Relaxed structures from a DFT study of one Rh atom on free-standing monolayer 1T-ZrS2 with one S vacancy in the upper face

They can include metastable forms and reference structures, such as a clean host or a free molecule. Learned potentials proposed many of the starting structures, and made any amorphous part.

A slab (RhS31Zr16, net moment 3 μB), relaxed in r2SCAN+rVV10:
48
Lattice="14.7135 0 0 -7.3568 12.7423 0 0 0 17" pbc="T T F"
S 5.399 11.614 6.839
S 0.01 2.071 7.127
S 10.934 2.146 7.061
S 3.805 2.199 7.067
S 7.323 8.399 7.061
S -5.559 11.719 7.127
S 7.335 2.13 7.185
S -1.85 5.301 7.153
S 1.853 5.303 7.182
S 5.51 5.29 7.185
S 9.185 5.305 7.169
S -3.693 8.494 7.153
S -0.015 8.489 7.168
S 3.658 8.486 7.17
S -1.839 11.698 7.182
S 1.819 11.671 7.17
Zr 12.782 0.988 8.324
Zr 2.064 1.194 8.329
Zr 7.245 10.579 8.324
Zr 9.216 1.044 8.584
Zr -0.021 4.23 8.593
Zr 11.029 4.236 8.607
Zr 7.373 4.259 8.646
Zr -1.852 7.428 8.597
Zr 1.835 7.448 8.596
Zr 9.181 7.437 8.607
Zr 5.51 7.462 8.584
Zr -3.706 10.613 8.593
Zr 0.009 10.61 8.597
Zr 3.739 10.656 8.617
Zr 5.61 1.05 8.664
Zr 3.712 4.337 8.664
S 12.879 3.064 9.934
S 9.091 9.625 9.934
S 3.586 0.042 9.973
S 11.011 0.1 10.041
S 1.827 3.087 9.973
S 9.201 3.185 10.05
S -0.02 6.34 10.03
S 7.357 6.379 10.05
S 11.021 6.365 10.034
S 5.59 9.489 10.041
S -1.878 9.558 10.03
S 1.855 9.568 10.039
S 5.515 3.187 10.078
S 3.654 6.388 10.083
S 0.001 12.716 10.084
Rh 5.772 11.83 10.161

A slab (RhS31Zr16, net moment 3 μB), relaxed in r2SCAN+rVV10:
48
Lattice="14.7135 0 0 -7.3568 12.7423 0 0 0 17" pbc="T T F"
S 5.369 11.709 6.83
S -5.344 11.729 6.885
S 7.336 8.279 7
S -3.646 8.423 7.118
S 1.773 11.704 7.119
S 0.001 2.103 7.154
S 3.71 2.145 7.23
S 11.012 2.108 7.18
S -1.825 5.249 7.208
S 9.179 5.237 7.23
S 3.698 8.426 7.183
S 0.012 8.455 7.194
S -1.791 11.716 7.171
S 7.295 2.147 7.257
S 1.871 5.253 7.262
S 5.509 5.301 7.308
Zr 7.373 10.637 7.952
Zr 3.644 10.621 8.443
Zr 1.869 1.008 8.479
Zr -3.662 10.567 8.5
Zr 12.948 0.883 8.585
Zr 9.222 1.063 8.586
Zr 11.035 4.183 8.637
Zr -1.83 7.37 8.623
Zr 1.83 7.404 8.641
Zr 9.209 7.437 8.574
Zr -0.011 10.602 8.627
Zr 5.534 1.031 8.716
Zr -0.014 4.162 8.668
Zr 7.363 4.237 8.737
Zr 5.557 7.462 8.666
Zr 3.674 4.239 8.758
S 9.088 9.656 9.796
S 5.704 9.881 9.853
S 11.022 6.364 10.045
S -1.877 9.544 10.011
S 1.892 9.573 10.002
Rh 7.037 12.126 9.957
S -3.778 12.665 10.013
S 3.65 12.668 10
S 1.812 3.038 10.078
S 9.217 3.141 10.114
S 12.891 3.053 10.053
S -0.001 6.336 10.079
S 3.705 6.416 10.119
S 7.38 6.435 10.102
S 0.007 12.695 10.091
S 5.52 3.152 10.17

A slab (RhS31Zr16, net moment 3 μB), relaxed in r2SCAN+rVV10:
48
Lattice="14.7135 0 0 -7.3568 12.7423 0 0 0 17" pbc="T T F"
Rh 12.808 1.132 6.534
S 3.906 2.246 7.277
S 7.393 8.285 7.277
S 10.88 2.245 7.45
S 1.899 5.329 7.442
S 0.019 8.515 7.439
S 3.719 8.48 7.442
S -5.518 11.713 7.424
S 0.045 2.068 7.473
S 7.386 2.163 7.53
S -1.841 5.304 7.496
S 5.586 5.301 7.504
S 9.204 5.312 7.53
S -3.647 8.493 7.48
S -1.795 11.702 7.48
S 1.87 11.732 7.496
S 5.615 11.717 7.472
Zr 2.16 1.226 8.521
Zr 7.402 10.306 8.52
Zr 0.06 4.232 8.84
Zr 3.749 10.622 8.839
Zr 12.7 1.194 8.918
Zr 3.738 4.324 8.944
Zr -1.79 7.436 8.909
Zr 5.508 7.391 8.943
Zr 1.853 7.456 8.871
Zr -3.656 10.638 8.897
Zr 0.05 10.622 8.909
Zr 5.639 1.057 8.962
Zr 9.196 1.089 9.005
Zr 7.387 4.262 9.037
Zr 11.04 4.282 9.005
Zr 9.289 7.378 8.962
S 1.893 3.085 10.239
S 5.659 9.608 10.238
S 3.602 0.081 10.254
S 0.062 6.357 10.32
S -1.826 9.581 10.338
S 1.909 9.558 10.32
S 9.116 9.63 10.254
S -1.774 3.229 10.373
S 5.522 3.192 10.401
S -3.637 6.43 10.431
S 3.698 6.392 10.4
S 7.381 6.412 10.401
S -0.003 12.725 10.431
S 3.7 12.712 10.373
S 9.225 3.201 10.466

A slab (RhS31Zr16, net moment 3 μB), relaxed in r2SCAN+rVV10:
48
Lattice="14.7135 0 0 -7.3568 12.7423 0 0 0 17" pbc="T T F"
Rh 12.805 3.282 6.709
S 10.822 2.119 7.149
S 0.001 2.02 7.226
S 3.855 2.232 7.16
S -1.855 5.488 7.243
S 7.355 8.302 7.197
S 1.864 5.334 7.301
S 0 8.533 7.346
S -5.566 11.685 7.341
S 7.322 2.149 7.378
S 5.542 5.305 7.376
S 9.159 5.305 7.355
S -3.706 8.503 7.367
S 3.693 8.496 7.357
S -1.83 11.699 7.374
S 1.821 11.671 7.366
S 5.585 11.722 7.391
Zr 2.09 1.24 8.392
Zr 12.637 1.229 8.534
Zr 7.369 10.296 8.477
Zr -0.053 4.206 8.64
Zr 11.06 4.254 8.702
Zr 1.803 7.436 8.748
Zr 9.174 1.091 8.813
Zr 3.686 4.324 8.8
Zr 9.264 7.349 8.844
Zr -1.824 7.388 8.799
Zr 5.47 7.373 8.837
Zr -3.67 10.603 8.786
Zr 0.004 10.613 8.806
Zr 3.668 10.625 8.786
Zr 5.594 1.055 8.856
Zr 7.367 4.239 8.883
S 3.544 0.082 10.109
S 1.814 3.083 10.066
S 5.606 9.601 10.148
S 11.085 0.053 10.165
S 12.911 3.12 10.207
S 9.238 3.201 10.243
S 0.014 6.321 10.186
S -1.863 9.576 10.234
S 1.86 9.556 10.234
S 9.107 9.596 10.155
S 7.357 0.007 10.291
S 5.484 3.196 10.262
S -3.652 6.339 10.266
S 3.647 6.374 10.277
S 7.358 6.385 10.273

A slab (RhS31Zr16, net moment 3 μB), relaxed in r2SCAN+rVV10:
48
Lattice="14.7135 0 0 -7.3568 12.7423 0 0 0 17" pbc="T T F"
S 0.002 2.148 6.988
S 3.78 2.185 6.97
S 10.816 2.224 6.98
S 7.332 8.259 6.981
S -5.499 11.674 6.989
S 7.32 2.135 7.137
S -1.87 5.315 7.063
S 1.86 5.332 7.091
S 5.507 5.275 7.137
S 9.141 5.281 7.092
S -3.692 8.469 7.064
S 0.004 8.5 7.091
S 3.677 8.487 7.124
S -1.812 11.692 7.091
S 1.83 11.687 7.124
S 5.567 11.711 7.183
Zr 2.021 1.17 8.208
Zr 12.716 1.331 8.251
Zr 7.508 10.35 8.252
Zr -0.003 4.286 8.49
Zr 10.975 4.324 8.548
Zr 9.229 7.347 8.548
Zr -1.837 7.437 8.496
Zr 1.838 7.444 8.537
Zr -3.648 10.601 8.491
Zr 0.007 10.616 8.537
Zr 5.582 1.05 8.581
Zr 9.198 1.072 8.602
Zr 7.333 4.236 8.617
Zr 3.698 4.314 8.58
Zr 5.524 7.433 8.602
Zr 3.641 10.6 8.556
Rh 5.816 11.856 9.534
S 3.553 0.032 9.867
S 1.802 3.065 9.867
S -1.821 3.177 9.915
S -5.518 9.581 9.915
S 11.018 0.135 9.986
S 5.484 3.169 10.025
S 9.204 3.218 10.028
S -3.643 6.394 10.012
S -0.01 6.36 9.96
S 3.638 6.354 10.03
S 7.386 6.365 10.028
S 5.624 9.477 9.986
S -1.857 9.558 9.96
S 1.836 9.558 10.015
S -0.037 12.719 10.03

A slab (RhS31Zr16, net moment 3 μB), relaxed in r2SCAN+rVV10:
48
Lattice="14.7135 0 0 -7.3568 12.7423 0 0 0 17" pbc="T T F"
Rh 14.711 0.001 6.865
S 3.83 2.214 7.002
S 10.879 2.213 7.002
S -0.002 2.284 6.98
S 7.354 8.318 7.002
S -5.382 11.602 6.981
S 5.377 11.602 6.98
S 7.355 2.151 7.213
S 5.539 5.297 7.213
S 9.171 5.297 7.213
S -1.876 5.357 7.2
S 1.872 5.357 7.2
S -3.658 8.443 7.2
S 3.653 8.443 7.2
S -0.002 8.496 7.235
S -1.784 11.688 7.2
S 1.78 11.688 7.2
Zr 2.046 1.183 8.247
Zr 12.664 1.183 8.247
Zr 7.354 10.379 8.247
Zr 5.567 1.046 8.646
Zr 9.143 1.046 8.646
Zr -0.002 4.21 8.552
Zr 3.687 4.302 8.646
Zr 11.023 4.302 8.645
Zr 5.475 7.398 8.646
Zr 9.234 7.398 8.645
Zr -3.714 10.639 8.552
Zr 3.71 10.639 8.553
Zr 7.355 4.248 8.729
Zr -1.829 7.442 8.686
Zr 1.824 7.442 8.686
Zr -0.002 10.605 8.685
S 3.563 0.058 9.937
S 11.147 0.058 9.937
S 1.829 3.06 9.937
S 12.88 3.06 9.937
S 5.622 9.628 9.937
S 9.087 9.628 9.937
S 7.355 0.021 10.135
S 5.492 3.173 10.094
S 9.217 3.173 10.093
S -0.002 6.312 10.081
S 3.694 6.362 10.135
S 7.355 6.399 10.093
S 11.016 6.362 10.135
S -1.894 9.588 10.081
S 1.889 9.588 10.082

A slab (RhS31Zr16, net moment 3 μB), relaxed in r2SCAN+rVV10:
48
Lattice="14.7135 0 0 -7.3568 12.7423 0 0 0 17" pbc="T T F"
S -0.024 2.211 6.926
S -5.47 11.646 6.922
S 5.426 11.649 6.927
S 3.715 2.163 7.095
S 10.961 2.161 7.103
S -1.899 5.327 7.137
S 1.855 5.327 7.134
S 7.337 8.435 7.097
S -3.709 8.462 7.135
S 3.667 8.464 7.136
S -1.831 11.715 7.134
S 1.79 11.716 7.136
S 7.338 2.149 7.211
S 5.513 5.308 7.209
S 9.16 5.307 7.212
S -0.021 8.502 7.158
Zr 1.762 1.036 8.339
Zr 7.336 10.681 8.335
Zr 12.909 1.038 8.35
Zr -0.016 4.249 8.494
Zr -3.704 10.626 8.489
Zr 3.664 10.628 8.492
Zr 5.477 1.067 8.609
Zr 9.191 1.067 8.616
Zr 3.652 4.239 8.605
Zr 11.026 4.239 8.609
Zr -1.862 7.439 8.597
Zr 1.822 7.44 8.598
Zr 5.505 7.451 8.612
Zr 9.167 7.45 8.614
Zr -0.02 10.627 8.595
Zr 7.339 4.248 8.68
S 3.538 0.009 9.932
S 11.132 0.007 9.938
Rh 14.7 0.009 9.892
S 1.761 3.087 9.932
S 12.911 3.089 9.938
S 5.56 9.667 9.933
S 9.113 9.669 9.932
S 7.335 0 10.044
S -0.02 6.34 9.997
S 3.653 6.38 10.043
S 11.02 6.382 10.045
S -1.894 9.583 9.996
S 1.851 9.583 9.997
S 5.466 3.176 10.075
S 9.203 3.177 10.078
S 7.336 6.412 10.076
